Relaxed structures: Fm-3m Pt(110) on P4/nmm PaAs2(001)

3 cells of Pt(110) on 2 of PaAs2(001), with [001] along [100]; the film is strained by +1.6% and −4.2% in the plane and +1.9% along its normal. The learned potential PET-MAD placed the film on the substrate, for up to three pairs of terminations. DFT then relaxed up to 6 Å on each side of the interface, with the rest of the substrate held and the rest of the film rigid, and the same atoms of each slab alone.

The interface (As16Pa8Pt27), relaxed in r2SCAN+rVV10:
51
Lattice="3.9977 0 0 0 7.9954 0 0 0 40.32" pbc="T T F"
As 1.992 0.003 6.602
As 1.992 4 6.602
Pa 3.994 2.005 7.354
Pa 3.994 6.003 7.354
As 1.99 1.989 9.592
As 0.004 3.993 9.591
As 1.99 5.986 9.592
As 0.004 7.99 9.591
Pa 1.999 0 11.863
Pa 1.999 3.998 11.863
As 0 1.999 12.536
As 0 5.997 12.536
As 1.999 0 14.795
As 1.999 3.998 14.795
Pa 0 1.999 15.468
Pa 0 5.997 15.468
As 2.001 1.916 17.726
As 0.001 3.998 17.675
As 2 6.081 17.726
As 0.003 0 17.781
Pa 2.001 3.995 19.849
Pa 2.005 7.99 20.167
As 0.004 2.084 20.785
As 0.003 5.903 20.785
Pt 2.002 2.636 22.352
Pt 2.002 5.338 22.355
Pt 2.001 7.985 22.733
Pt 0.004 3.987 23.793
Pt 0.004 1.324 23.997
Pt 0.004 6.649 23.998
Pt 2.004 2.668 25.32
Pt 2.004 5.304 25.321
Pt 2.004 7.984 25.485
Pt 0.005 3.986 26.734
Pt 0.006 1.336 26.818
Pt 0.006 6.637 26.818
Pt 2.005 2.654 28.209
Pt 2.005 5.319 28.209
Pt 2.005 7.984 28.209
Pt 0.005 1.319 29.599
Pt 0.005 3.984 29.599
Pt 0.005 6.649 29.599
Pt 2.005 2.65 31.005
Pt 2.005 5.315 31.005
Pt 2.005 7.98 31.005
Pt 0.009 1.312 32.514
Pt 0.009 3.978 32.514
Pt 0.009 6.643 32.514
Pt 2.009 2.643 33.72
Pt 2.009 5.308 33.72
Pt 2.009 7.973 33.72

The strained slab of Fm-3m Pt(110) alone (Pt27), relaxed in r2SCAN+rVV10:
27
Lattice="3.9977 0 0 0 7.9954 0 0 0 25.6" pbc="T T F"
Pt 2.018 2.646 7.321
Pt 2.018 5.311 7.321
Pt 2.018 7.976 7.321
Pt 0.019 1.315 8.517
Pt 0.019 3.98 8.517
Pt 0.019 6.645 8.517
Pt 2.016 2.649 10.032
Pt 2.016 5.314 10.032
Pt 2.016 7.98 10.032
Pt 0.017 1.318 11.41
Pt 0.017 3.983 11.41
Pt 0.017 6.648 11.41
Pt 2.016 2.652 12.807
Pt 2.016 5.317 12.807
Pt 2.016 7.982 12.807
Pt 0.017 1.317 14.198
Pt 0.017 3.982 14.198
Pt 0.017 6.647 14.198
Pt 2.016 2.648 15.604
Pt 2.016 5.313 15.604
Pt 2.016 7.978 15.604
Pt 0.02 1.31 17.113
Pt 0.02 3.976 17.113
Pt 0.02 6.641 17.113
Pt 2.02 2.641 18.319
Pt 2.02 5.306 18.319
Pt 2.02 7.971 18.319
